Relaxed point defects in CuAlO2 (P63/mmc)

Each is one defect in a periodic cell, named by the atoms that it adds and removes. Nearby atoms may have rearranged, and its site needn't be the most stable one. Unless it was free, the lattice is the bulk crystal's, which may come from another functional.

One O vacancy (Al24Cu24O47, charge +2), loosely relaxed in r2SCAN:
95
Lattice="8.5348 4.9276 0 0 9.8551 0 0 0 11.2951" pbc="T T T"
Al 4.302 2.485 0.001
Al 5.699 4.937 0.024
Al 2.878 4.953 0.001
Al 1.423 7.352 0.001
Al 4.229 7.412 0.001
Al 8.532 9.844 0.024
Al 2.833 9.863 0.025
Al 5.653 9.88 0.002
Al 7.108 12.28 0
O 2.814 1.673 0.956
O 1.429 4.067 0.956
O 4.283 4.118 0.976
O 2.843 6.57 0.971
O 5.718 6.6 0.956
O 1.382 9.047 0.954
O 4.249 9.045 0.974
O 7.101 8.998 0.956
O 5.689 11.502 0.971
O 8.533 11.48 0.975
O 7.151 13.978 0.956
Cu 2.755 1.658 2.82
Cu 1.387 4.016 2.817
Cu 4.276 4.114 2.836
Cu 7.173 4.183 2.817
Cu 2.84 6.565 2.834
Cu 5.777 6.586 2.82
Cu 8.527 6.575 2.831
Cu 4.255 9.041 2.836
Cu 7.141 8.953 2.821
Cu 1.366 9.102 2.82
Cu 5.691 11.508 2.834
Cu 8.534 11.489 2.835
O 2.829 1.642 4.677
O 1.411 4.095 4.673
O 4.268 4.109 4.678
O 7.116 4.123 4.673
O 2.843 6.57 4.677
O 5.702 6.57 4.676
O 8.533 6.571 4.745
O 1.416 9.048 4.677
O 4.263 9.037 4.681
O 7.119 9.025 4.678
O 5.688 11.501 4.678
O 8.533 11.496 4.678
Al 4.266 2.463 5.64
Al 2.842 4.93 5.639
Al 1.422 7.394 5.639
Al 4.266 7.391 5.64
Al 5.689 9.857 5.64
Al 7.109 12.321 5.639
Al -0.001 0.008 5.669
Al 1.416 2.461 5.67
Al 5.692 4.932 5.654
Al 7.116 7.389 5.671
Al 2.841 9.857 5.654
Al 8.533 9.853 5.654
O 0 3.297 6.641
O 2.848 3.289 6.591
O 5.692 3.287 6.603
O 1.422 5.747 6.603
O 7.103 5.744 6.642
O 4.267 5.752 6.604
O 2.841 8.212 6.605
O 5.686 8.215 6.593
O 1.431 10.672 6.643
O 4.266 10.681 6.605
O 7.11 10.676 6.604
O 8.533 13.137 6.591
Cu 2.886 3.315 8.432
Cu 5.645 8.24 8.433
Cu 8.531 13.09 8.432
Cu 1.389 0.842 8.505
Cu 5.711 3.297 8.465
Cu 1.424 5.726 8.465
Cu 4.283 5.766 8.466
Cu 7.143 5.771 8.505
Cu 2.822 8.22 8.466
Cu 8.532 8.176 8.505
Cu 4.25 10.693 8.467
Cu 7.106 10.656 8.466
O 2.925 3.335 10.293
O 5.726 3.306 10.344
O 1.424 5.708 10.343
O 4.299 5.776 10.344
O 2.806 8.23 10.343
O 5.606 8.262 10.294
O 7.105 10.638 10.343
O 4.234 10.704 10.344
O 8.533 13.047 10.293
O 1.344 0.868 10.423
O 7.189 5.797 10.425
O 8.533 8.123 10.425
Al 1.568 2.55 11.165
Al 6.964 7.479 11.166
Al -0.001 9.689 11.164

One O vacancy (Al24Cu24O47, charge +1, atomic moments summing to 0.6 μB), loosely relaxed in r2SCAN:
95
Lattice="8.5348 4.9276 0 0 9.8551 0 0 0 11.2951" pbc="T T T"
Al 5.693 4.932 0.02
Al 2.839 9.859 0.02
Al 8.533 9.851 0.018
O 2.84 1.66 0.96
O 1.432 4.096 0.96
O 4.275 4.113 0.966
O 2.843 6.57 0.962
O 5.692 6.587 0.96
O 1.406 9.031 0.959
O 4.258 9.04 0.966
O 7.1 9.026 0.959
O 5.688 11.5 0.962
O 8.534 11.489 0.965
O 7.127 13.96 0.961
Cu 8.53 6.574 2.692
Cu 2.783 1.65 2.825
Cu 1.393 4.045 2.824
Cu 4.271 4.111 2.831
Cu 7.151 4.164 2.824
Cu 2.842 6.569 2.828
Cu 5.749 6.58 2.825
Cu 4.261 9.038 2.832
Cu 7.132 8.981 2.825
Cu 1.387 9.083 2.825
Cu 5.689 11.503 2.828
Cu 8.533 11.494 2.83
O 2.836 1.641 4.684
O 1.413 4.103 4.682
O 4.267 4.109 4.683
O 7.112 4.117 4.683
O 2.843 6.571 4.683
O 5.695 6.569 4.684
O 8.533 6.572 4.682
O 1.419 9.044 4.684
O 4.263 9.037 4.685
O 7.116 9.032 4.684
O 5.688 11.5 4.683
O 8.533 11.497 4.683
Al 1.411 2.459 5.647
Al 4.264 2.465 5.643
Al 2.842 4.928 5.642
Al 8.534 4.941 5.647
Al 1.421 7.395 5.642
Al 4.268 7.393 5.643
Al 7.121 7.388 5.647
Al 5.69 9.856 5.643
Al 7.111 12.323 5.642
Al 5.692 4.932 5.654
Al 2.84 9.859 5.654
Al 8.533 9.853 5.654
O 1.421 0.823 6.63
O 2.843 3.286 6.597
O 5.69 3.287 6.606
O 1.422 5.749 6.606
O 4.266 5.751 6.607
O 7.111 5.751 6.63
O 2.843 8.213 6.607
O 5.689 8.214 6.598
O 8.534 8.214 6.63
O 4.266 10.679 6.607
O 7.11 10.678 6.606
O 8.533 13.143 6.597
Cu 2.862 3.299 8.445
Cu 5.669 8.225 8.446
Cu 8.532 13.119 8.445
Cu 1.389 0.842 8.503
Cu 5.702 3.297 8.466
Cu 1.419 5.734 8.465
Cu 4.278 5.758 8.466
Cu 7.144 5.772 8.503
Cu 2.831 8.222 8.466
Cu 8.531 8.174 8.502
Cu 4.253 10.685 8.466
Cu 7.11 10.664 8.466
O 2.886 3.312 10.31
O 5.71 3.3 10.336
O 1.421 5.725 10.335
O 4.287 5.763 10.335
O 2.823 8.226 10.335
O 5.646 8.239 10.31
O 4.245 10.691 10.335
O 7.11 10.654 10.335
O 8.533 13.092 10.31
O 1.361 0.858 10.414
O 7.172 5.786 10.414
O 8.533 8.144 10.414
Al 1.517 2.521 11.243
Al 7.015 7.449 11.245
Al 8.534 14.673 11.242
Al 4.289 2.476 11.292
Al 2.864 4.944 11.292
Al 1.424 7.367 11.292
Al 4.243 7.404 11.293
Al 5.667 9.871 11.293
Al 7.109 12.295 11.292

One Cu vacancy (Al24Cu23O48, charge -1), loosely relaxed in r2SCAN:
95
Lattice="8.5348 4.9276 0 0 9.8551 0 0 0 11.2951" pbc="T T T"
Al 0.001 0.041 0.038
Al 1.388 2.444 0.037
Al 7.148 7.371 0.037
O 0.001 1.643 0.935
O 1.424 4.116 0.964
O 4.264 4.104 0.956
O 7.105 4.101 0.965
O 0 6.575 0.956
O 2.845 6.569 0.957
O 5.681 6.565 0.963
O 1.431 9.028 0.964
O 4.272 9.032 0.956
O 7.113 9.044 0.963
O 2.855 11.494 0.964
O 5.69 11.498 0.957
Cu 4.263 4.103 2.822
Cu 1.442 4.151 2.822
Cu 0.001 6.577 2.822
Cu 2.844 6.565 2.823
Cu 5.642 6.56 2.822
Cu 1.452 8.994 2.822
Cu 4.274 9.031 2.822
Cu 7.097 9.08 2.822
Cu 2.894 11.493 2.822
Cu 5.692 11.503 2.823
Cu 7.082 13.923 2.822
O 0.001 1.643 4.717
O 1.422 4.117 4.68
O 4.264 4.104 4.688
O 7.103 4.101 4.681
O 0 6.574 4.688
O 2.845 6.57 4.691
O 5.681 6.565 4.68
O 1.432 9.028 4.68
O 4.271 9.032 4.689
O 7.114 9.045 4.68
O 2.855 11.493 4.68
O 5.69 11.498 4.691
Al 0.001 0.036 5.608
Al 1.392 2.445 5.608
Al 4.26 2.461 5.648
Al 0.001 4.929 5.647
Al 2.839 4.921 5.649
Al 5.689 4.928 5.647
Al 1.421 7.4 5.648
Al 4.277 7.388 5.648
Al 7.144 7.373 5.608
Al 5.698 9.848 5.648
Al 2.847 9.854 5.646
Al 7.114 12.327 5.648
O 0.002 3.31 6.616
O 2.834 3.277 6.604
O 5.684 3.281 6.609
O 4.261 5.744 6.61
O 7.092 5.736 6.616
O 1.423 5.757 6.609
O 0.001 8.227 6.604
O 2.854 8.208 6.609
O 5.703 8.205 6.605
O 1.446 10.663 6.616
O 4.276 10.671 6.609
O 7.114 10.684 6.609
Cu 0.002 3.308 8.469
Cu 2.825 3.273 8.471
Cu 5.684 3.284 8.47
Cu 4.264 5.744 8.47
Cu 7.093 5.737 8.47
Cu 1.42 5.755 8.47
Cu 0 8.236 8.471
Cu 2.852 8.212 8.469
Cu 5.71 8.201 8.472
Cu 1.443 10.665 8.469
Cu 4.273 10.671 8.47
Cu 7.116 10.683 8.47
O 0.001 3.312 10.323
O 2.833 3.278 10.339
O 5.683 3.282 10.33
O 4.262 5.744 10.331
O 7.09 5.735 10.323
O 1.422 5.757 10.33
O 0 8.228 10.34
O 2.852 8.21 10.33
O 5.703 8.205 10.34
O 1.446 10.663 10.323
O 4.274 10.672 10.33
O 7.114 10.685 10.331
Al 4.262 2.46 11.292
Al 0.001 4.929 11.294
Al 2.839 4.924 11.292
Al 5.689 4.927 11.294
Al 1.423 7.399 11.292
Al 4.273 7.388 11.292
Al 2.846 9.855 11.294
Al 5.697 9.851 11.292
Al 7.112 12.327 11.292

One Al vacancy (Al23Cu24O48, charge -3), loosely relaxed in r2SCAN:
95
Lattice="8.5348 4.9276 0 0 9.8551 0 0 0 11.2951" pbc="T T T"
Al 5.689 9.857 -0.001
O 2.86 1.655 0.977
O 0 1.838 1.036
O 6.944 4.011 1.036
O 1.433 4.127 0.953
O 4.246 4.11 0.953
O 2.853 6.555 0.953
O 5.673 6.581 0.978
O 1.59 8.939 1.033
O 4.287 9.036 0.953
O 7.101 9.053 0.954
O 5.679 11.481 0.953
O 8.533 11.481 0.976
Cu 2.846 1.647 2.818
Cu 0.001 1.668 2.818
Cu 1.422 4.105 2.802
Cu 4.273 4.11 2.802
Cu 7.092 4.096 2.818
Cu 2.841 6.577 2.802
Cu 5.688 6.573 2.818
Cu 1.443 9.025 2.817
Cu 4.262 9.037 2.802
Cu 7.114 9.031 2.802
Cu 5.692 11.502 2.802
Cu 8.533 11.498 2.818
O 0 1.642 4.692
O 2.847 1.646 4.692
O 1.423 4.108 4.685
O 4.267 4.109 4.685
O 7.115 4.11 4.692
O 0 6.57 4.692
O 2.845 6.572 4.685
O 5.688 6.574 4.692
O 1.42 9.037 4.691
O 4.268 9.036 4.685
O 7.112 9.035 4.686
O 5.69 11.499 4.686
Al 0 0.002 5.646
Al 1.422 2.464 5.646
Al 4.268 2.466 5.646
Al 0.001 4.929 5.646
Al 2.845 4.93 5.646
Al 5.693 4.929 5.646
Al 1.422 7.395 5.645
Al 4.267 7.393 5.646
Al 7.115 7.391 5.646
Al 2.843 9.857 5.646
Al 5.691 9.857 5.646
Al 7.114 12.323 5.646
O 1.421 0.821 6.599
O 0.002 3.289 6.6
O 2.846 3.287 6.606
O 5.689 3.285 6.6
O 4.269 5.75 6.606
O 7.115 5.749 6.6
O 1.424 5.751 6.606
O 0.002 8.217 6.599
O 2.848 8.213 6.6
O 5.692 8.214 6.606
O 4.268 10.677 6.606
O 7.113 10.678 6.606
Cu 1.442 0.836 8.473
Cu 0.002 3.289 8.472
Cu 2.843 3.285 8.489
Cu 5.689 3.285 8.472
Cu 4.272 5.75 8.489
Cu 1.421 5.756 8.489
Cu 7.094 5.761 8.474
Cu 2.846 8.214 8.472
Cu 5.694 8.211 8.49
Cu 4.262 10.677 8.489
Cu 7.113 10.681 8.49
Cu 8.534 13.119 8.473
O 1.589 0.922 10.255
O 0 3.304 10.314
O 2.855 3.306 10.338
O 5.674 3.278 10.314
O 1.432 5.733 10.337
O 4.246 5.75 10.338
O 6.944 5.847 10.255
O 2.859 8.207 10.314
O 5.68 8.232 10.338
O 4.288 10.678 10.338
O 7.1 10.659 10.338
O 8.533 12.949 10.255
Al 1.382 2.398 11.294
Al 4.267 2.466 11.294
Al 2.844 4.93 11.293
Al 5.769 4.931 11.294
Al 7.151 7.324 11.294
Al 4.267 7.393 11.293
Al 1.381 7.462 11.292
Al 2.765 9.859 11.292
Al 8.534 9.856 11.293
Al 7.151 12.39 11.293

One Al vacancy (Al23Cu24O48, charge -2, atomic moments summing to 1.1 μB), loosely relaxed in r2SCAN:
95
Lattice="8.5348 4.9276 0 0 9.8551 0 0 0 11.2951" pbc="T T T"
Al 1.383 7.461 -0.001
Al 2.766 9.857 -0.001
O 2.858 1.654 0.978
O 0.001 1.834 1.036
O 6.949 4.013 1.035
O 1.433 4.126 0.955
O 4.248 4.108 0.955
O 2.854 6.554 0.955
O 5.676 6.58 0.978
O 1.587 8.941 1.036
O 4.287 9.036 0.954
O 7.103 9.052 0.955
O 5.679 11.481 0.956
O 8.533 11.483 0.977
Cu 2.849 1.646 2.817
Cu 0.002 1.681 2.815
Cu 1.422 4.104 2.802
Cu 4.273 4.11 2.801
Cu 7.081 4.087 2.814
Cu 0.001 6.566 2.817
Cu 2.843 6.576 2.802
Cu 5.685 6.575 2.817
Cu 1.45 9.019 2.817
Cu 4.263 9.036 2.802
Cu 7.114 9.03 2.802
Cu 5.693 11.502 2.802
O 0.001 1.642 4.687
O 2.845 1.645 4.689
O 1.423 4.108 4.682
O 4.267 4.108 4.682
O 7.115 4.109 4.686
O 0 6.571 4.689
O 2.845 6.572 4.683
O 5.689 6.573 4.688
O 1.419 9.038 4.69
O 4.268 9.037 4.683
O 7.113 9.036 4.683
O 5.69 11.499 4.683
Al 0 0.002 5.646
Al 1.422 2.465 5.646
Al 4.268 2.466 5.646
Al 0.001 4.929 5.646
Al 2.846 4.93 5.646
Al 5.692 4.93 5.646
Al 1.424 7.395 5.645
Al 4.267 7.393 5.646
Al 7.114 7.392 5.646
Al 2.844 9.855 5.645
Al 5.69 9.856 5.646
Al 7.114 12.322 5.646
O 1.423 0.822 6.604
O 0.002 3.288 6.603
O 2.846 3.287 6.609
O 5.69 3.286 6.603
O 4.269 5.749 6.608
O 7.117 5.748 6.602
O 1.423 5.751 6.609
O 0.002 8.216 6.604
O 2.847 8.214 6.604
O 5.692 8.214 6.608
O 4.268 10.678 6.609
O 7.113 10.678 6.609
Cu 1.454 0.844 8.475
Cu 0 3.293 8.473
Cu 2.842 3.285 8.49
Cu 5.685 3.285 8.474
Cu 1.421 5.757 8.49
Cu 4.27 5.751 8.489
Cu 7.086 5.767 8.474
Cu 2.849 8.212 8.474
Cu 5.691 8.212 8.489
Cu 4.261 10.677 8.49
Cu 7.113 10.683 8.49
Cu 8.533 13.106 8.476
O 1.584 0.919 10.255
O 0 3.303 10.314
O 2.855 3.305 10.336
O 5.675 3.278 10.314
O 1.431 5.734 10.336
O 4.246 5.749 10.336
O 6.947 5.846 10.253
O 2.857 8.208 10.314
O 5.679 8.233 10.336
O 4.285 10.678 10.336
O 7.1 10.66 10.336
O 8.532 12.953 10.255
Al 1.384 2.4 11.293
Al 4.267 2.465 11.293
Al 0 4.929 11.293
Al 2.845 4.931 11.293
Al 5.767 4.932 11.291
Al 7.149 7.325 11.292
Al 4.267 7.393 11.293
Al 5.688 9.856 11.293
Al 7.15 12.386 11.293

One interstitial O atom (Al24Cu24O49, charge -2), loosely relaxed in r2SCAN:
97
Lattice="8.5348 4.9276 0 0 9.8551 0 0 0 11.2951" pbc="T T T"
Al 0.001 0.002 0.662
O 2.852 1.648 0.943
O 0.001 1.838 0.921
O 6.946 4.01 0.922
O 1.432 4.13 0.922
O 4.244 4.103 0.923
O -0.001 6.563 0.942
O 2.859 6.551 0.922
O 5.683 6.575 0.944
O 1.59 8.938 0.919
O 4.292 9.033 0.921
O 7.104 9.057 0.922
O 5.674 11.479 0.922
O 0.005 9.856 2.513
Cu 2.832 1.642 2.807
Cu 0.006 1.914 2.849
Cu 1.405 4.092 2.798
Cu 4.29 4.092 2.799
Cu 2.841 6.593 2.798
Cu 5.696 6.566 2.809
Cu 1.661 8.899 2.847
Cu 4.246 9.029 2.798
Cu 7.136 9.023 2.798
Cu 5.693 11.523 2.798
Cu 8.53 11.51 2.807
Cu 6.884 13.825 2.849
O 2.835 1.638 4.686
O 0 1.684 4.746
O 1.424 4.117 4.683
O 4.258 4.103 4.683
O 7.078 4.087 4.746
O -0.001 6.581 4.685
O 2.852 6.563 4.684
O 5.699 6.566 4.686
O 1.458 9.014 4.744
O 4.277 9.033 4.683
O 7.111 9.044 4.683
O 5.682 11.492 4.684
Al 0.001 0.001 5.616
Al 4.259 2.459 5.625
Al 0.001 4.938 5.625
Al 2.844 4.928 5.624
Al 4.276 7.388 5.624
Al 5.69 9.855 5.624
Al 1.416 2.466 5.657
Al 5.693 4.922 5.657
Al 1.427 7.397 5.657
Al 7.119 7.393 5.657
Al 2.843 9.849 5.657
Al 7.108 12.324 5.657
O 1.426 0.823 6.636
O 0.001 3.322 6.609
O 2.84 3.287 6.595
O 5.659 3.267 6.609
O 4.269 5.744 6.594
O 1.426 5.753 6.595
O 7.11 5.751 6.636
O 0.001 8.21 6.635
O 2.877 8.195 6.609
O 5.696 8.214 6.595
O 4.266 10.672 6.595
O 7.109 10.68 6.595
Cu 0.001 3.33 8.445
Cu 2.842 3.284 8.45
Cu 5.652 3.263 8.445
Cu 4.271 5.749 8.45
Cu 1.422 5.753 8.45
Cu 2.883 8.192 8.445
Cu 4.264 10.676 8.45
Cu 7.112 10.68 8.449
Cu 1.39 0.802 8.511
Cu 7.146 5.73 8.512
Cu 5.693 8.211 8.45
Cu 0.001 8.251 8.511
O 0 3.336 10.274
O 2.845 3.292 10.302
O 5.647 3.261 10.274
O 1.427 5.747 10.302
O 4.264 5.746 10.302
O 2.889 8.188 10.274
O 5.691 8.218 10.302
O 4.272 10.675 10.302
O 7.107 10.675 10.302
O 1.454 0.841 10.356
O 7.082 5.767 10.357
O 0 8.176 10.356
Al 1.419 2.474 11.238
Al 5.685 4.921 11.239
Al 1.432 7.39 11.238
Al 7.116 7.401 11.239
Al 2.851 9.849 11.238
Al 7.103 12.318 11.238
Al 4.261 2.461 11.282
Al 0 4.937 11.282
Al 2.845 4.929 11.276
Al 4.274 7.388 11.282
Al 5.69 9.856 11.276

One interstitial O atom (Al24Cu24O49, charge -1, atomic moments summing to 1 μB), relaxed in r2SCAN:
97
Lattice="8.5348 4.9276 0 0 9.8551 0 0 0 11.2951" pbc="T T T"
Al 8.516 4.932 0.439
O 2.852 1.65 0.949
O 0.018 1.829 0.932
O 1.432 4.133 0.932
O 4.242 4.102 0.934
O 2.857 6.557 0.93
O 1.557 8.964 0.936
O 4.287 9.031 0.928
O 7.106 9.055 0.935
O 5.672 11.475 0.933
O 8.532 11.491 0.95
O 6.944 13.85 0.93
O 5.685 6.572 0.951
O 8.417 4.959 2.501
Cu 0.041 1.886 2.831
Cu 1.42 4.104 2.801
Cu 4.251 4.099 2.8
Cu 0.007 6.56 2.811
Cu 2.842 6.607 2.801
Cu 5.669 6.583 2.812
Cu 1.596 8.958 2.843
Cu 4.231 9.024 2.801
Cu 7.118 9.039 2.801
Cu 2.853 11.498 2.81
Cu 5.681 11.486 2.8
Cu 6.89 13.803 2.828
O 0.013 1.679 4.726
O 1.43 4.114 4.674
O 4.268 4.103 4.671
O 0.005 6.579 4.682
O 2.856 6.565 4.68
O 5.705 6.564 4.683
O 1.455 9.021 4.736
O 4.281 9.032 4.681
O 7.119 9.038 4.672
O 2.844 11.494 4.682
O 5.69 11.493 4.671
O 7.086 13.937 4.725
Al 0.007 4.935 5.628
Al 2.851 4.93 5.627
Al 4.28 7.388 5.629
Al 0.007 9.855 5.627
Al 5.695 9.852 5.627
Al 4.267 12.314 5.629
Al 1.426 2.464 5.659
Al 5.699 4.923 5.657
Al 1.433 7.397 5.656
Al 7.125 7.39 5.656
Al 2.849 9.849 5.657
Al 7.116 12.321 5.659
O 0.007 3.314 6.605
O 2.849 3.289 6.592
O 4.276 5.742 6.593
O 7.12 5.747 6.631
O 1.431 5.751 6.594
O 0.005 8.209 6.633
O 2.877 8.197 6.609
O 5.703 8.212 6.594
O 1.433 10.679 6.635
O 4.275 10.674 6.594
O 7.114 10.676 6.591
O 5.67 13.124 6.604
Cu 0.003 3.324 8.448
Cu 2.847 3.287 8.45
Cu 7.115 10.677 8.45
Cu 5.657 13.12 8.446
Cu 4.276 5.748 8.451
Cu 7.16 5.723 8.518
Cu 1.424 5.757 8.452
Cu 2.879 8.195 8.45
Cu 5.7 8.207 8.452
Cu 0.004 8.256 8.513
Cu 1.391 10.656 8.512
Cu 4.266 10.675 8.451
O 0 3.331 10.285
O 2.842 3.293 10.306
O 5.648 3.261 10.283
O 4.271 5.745 10.309
O 1.424 5.758 10.308
O 2.879 8.194 10.287
O 5.698 8.21 10.309
O 4.265 10.672 10.307
O 7.107 10.675 10.307
O 1.421 0.826 10.37
O 7.125 5.74 10.391
O 8.53 13.146 10.377
Al 1.426 2.479 11.245
Al 7.098 12.308 11.245
Al 4.258 2.458 11.279
Al 0.001 4.939 11.281
Al 2.843 4.934 11.275
Al 5.678 4.918 11.254
Al 1.431 7.398 11.259
Al 4.274 7.389 11.283
Al 7.118 7.403 11.258
Al 2.846 9.849 11.254
Al 5.686 9.851 11.275

One interstitial Al atom (Al25Cu24O48, charge +3), relaxed in r2SCAN:
97
Lattice="8.5348 4.9276 0 0 9.8551 0 0 0 11.2951" pbc="T T T"
Al 1.439 2.488 0.019
Al 0.002 4.926 0.02
Al 2.847 4.927 0.022
Al 5.664 4.93 0.02
Al 1.439 7.365 0.019
Al 4.269 7.391 0.02
Al 7.099 7.415 0.02
Al 2.876 9.856 0.019
Al 5.692 9.855 0.022
Al 4.27 12.319 0.02
Al 7.101 12.293 0.02
O 0.002 1.696 1.042
O 1.423 4.113 0.987
O 4.266 4.101 0.988
O 7.069 4.08 1.041
O 0.002 6.6 0.975
O 2.854 6.568 0.987
O 5.718 6.555 0.976
O 1.473 9.005 1.04
O 4.274 9.029 0.986
O 7.116 9.04 0.987
O 2.82 11.482 0.975
O 5.685 11.496 0.987
Al 0.005 9.854 1.523
Cu 2.852 1.648 2.845
Cu 1.44 4.148 2.85
Cu 0 6.562 2.845
Cu 5.681 6.575 2.846
Cu 6.842 3.956 2.926
Cu 4.225 4.102 2.851
Cu 2.873 6.535 2.851
Cu 8.53 6.882 2.927
Cu 1.696 8.876 2.927
Cu 4.312 9.028 2.85
Cu 7.096 9.075 2.85
Cu 5.664 11.464 2.85
O 2.848 1.647 4.696
O 1.421 4.112 4.702
O 4.262 4.107 4.702
O 7.097 4.102 4.727
O 2.846 6.569 4.703
O 5.683 6.575 4.697
O 8.532 6.588 4.728
O 1.433 9.029 4.727
O 4.269 9.035 4.703
O 7.11 9.04 4.702
O 5.685 11.497 4.703
O 8.533 11.494 4.697
Al 1.428 2.478 5.667
Al 4.265 2.465 5.668
Al 2.843 4.929 5.67
Al 5.675 4.93 5.668
Al 8.533 4.929 5.663
Al 1.428 7.382 5.667
Al 4.267 7.393 5.668
Al 7.103 7.405 5.668
Al 2.857 9.857 5.667
Al 5.689 9.856 5.67
Al 8.533 9.857 5.668
Al 7.104 12.31 5.667
O 1.432 0.829 6.603
O 2.846 3.288 6.638
O 5.684 3.284 6.64
O 1.422 5.747 6.637
O 4.263 5.751 6.637
O 7.101 5.757 6.604
O 0 8.202 6.604
O 2.849 8.211 6.639
O 5.687 8.216 6.638
O 8.534 8.219 6.639
O 4.27 10.679 6.636
O 7.111 10.676 6.637
Cu 1.696 0.978 8.403
Cu 6.839 5.909 8.404
Cu 0.002 7.897 8.403
Cu 0.001 3.293 8.493
Cu 2.873 3.321 8.492
Cu 5.685 3.282 8.494
Cu 1.439 5.708 8.491
Cu 4.223 5.756 8.492
Cu 2.854 8.208 8.493
Cu 5.662 8.248 8.492
Cu 7.095 10.635 8.492
Cu 4.312 10.684 8.491
Al 0 0.001 9.8
O 7.067 5.777 10.288
O 0.003 8.159 10.288
O 1.47 10.702 10.287
O 0.002 3.252 10.361
O 2.855 3.288 10.351
O 5.72 3.302 10.362
O 1.422 5.74 10.351
O 4.263 5.753 10.352
O 2.82 8.228 10.361
O 5.685 8.215 10.352
O 4.276 10.682 10.35
O 7.116 10.668 10.352

One interstitial Al atom (Al25Cu24O48, charge +2, atomic moments summing to 0.7 μB), loosely relaxed in r2SCAN:
97
Lattice="8.5348 4.9276 0 0 9.8551 0 0 0 11.2951" pbc="T T T"
Al 1.435 2.482 0.019
Al 4.27 2.465 0.02
Al 0.001 4.926 0.02
Al 2.847 4.927 0.022
Al 5.67 4.928 0.02
Al 1.434 7.373 0.018
Al 4.268 7.392 0.02
Al 7.102 7.41 0.02
Al 2.867 9.855 0.018
Al 5.692 9.855 0.022
Al 7.103 12.3 0.019
O 2.828 1.632 0.977
O 0.001 1.703 1.025
O 1.424 4.113 0.987
O 4.263 4.103 0.988
O 7.062 4.077 1.026
O 0.001 6.591 0.977
O 2.851 6.567 0.986
O 5.709 6.56 0.978
O 1.477 9.003 1.024
O 4.274 9.031 0.986
O 7.114 9.04 0.988
O 5.685 11.494 0.987
Al 0.003 9.854 1.541
Cu 2.851 1.648 2.845
Cu 2.869 6.539 2.85
Cu -0.001 6.564 2.845
Cu 5.682 6.575 2.845
Cu 5.667 11.466 2.85
Cu 0 1.953 2.926
Cu 6.845 3.954 2.927
Cu 1.44 4.144 2.85
Cu 4.229 4.102 2.851
Cu 1.694 8.878 2.926
Cu 4.307 9.03 2.85
Cu 7.098 9.071 2.851
O 2.854 1.65 4.697
O 1.424 4.112 4.704
O 4.262 4.108 4.705
O 7.093 4.098 4.737
O 2.846 6.568 4.704
O 5.678 6.578 4.697
O 8.533 6.593 4.736
O 1.44 9.025 4.737
O 4.271 9.036 4.705
O 7.109 9.04 4.705
O 5.686 11.496 4.704
O 8.534 11.487 4.697
Al 0 0.002 5.663
Al 1.426 2.474 5.667
Al 4.266 2.464 5.668
Al -0.001 4.929 5.668
Al 2.844 4.93 5.67
Al 5.679 4.93 5.667
Al 1.428 7.385 5.667
Al 4.267 7.392 5.668
Al 7.107 7.401 5.667
Al 2.854 9.856 5.667
Al 5.689 9.857 5.67
Al 7.106 12.312 5.667
O 1.439 0.832 6.594
O 0 3.299 6.64
O 2.846 3.289 6.634
O 5.679 3.281 6.639
O 1.423 5.748 6.635
O 4.264 5.749 6.635
O 7.095 5.76 6.593
O 0 8.195 6.593
O 2.856 8.208 6.64
O 5.688 8.217 6.633
O 4.27 10.677 6.635
O 7.111 10.675 6.635
Cu 1.693 0.978 8.403
Cu 6.842 5.906 8.404
Cu 0 7.901 8.403
Cu 0.002 3.292 8.493
Cu 2.87 3.319 8.491
Cu 5.686 3.282 8.493
Cu 1.438 5.713 8.492
Cu 4.228 5.754 8.492
Cu 2.852 8.209 8.492
Cu 5.666 8.245 8.491
Cu 7.096 10.64 8.492
Cu 4.307 10.683 8.492
Al 0 0.001 9.785
O 1.476 0.852 10.304
O 7.061 5.78 10.307
O 0.002 8.152 10.304
O 0.002 3.263 10.359
O 2.854 3.289 10.351
O 5.71 3.296 10.358
O 1.423 5.74 10.352
O 4.262 5.753 10.353
O 2.828 8.223 10.357
O 5.685 8.216 10.352
O 4.276 10.681 10.352
O 7.114 10.668 10.352
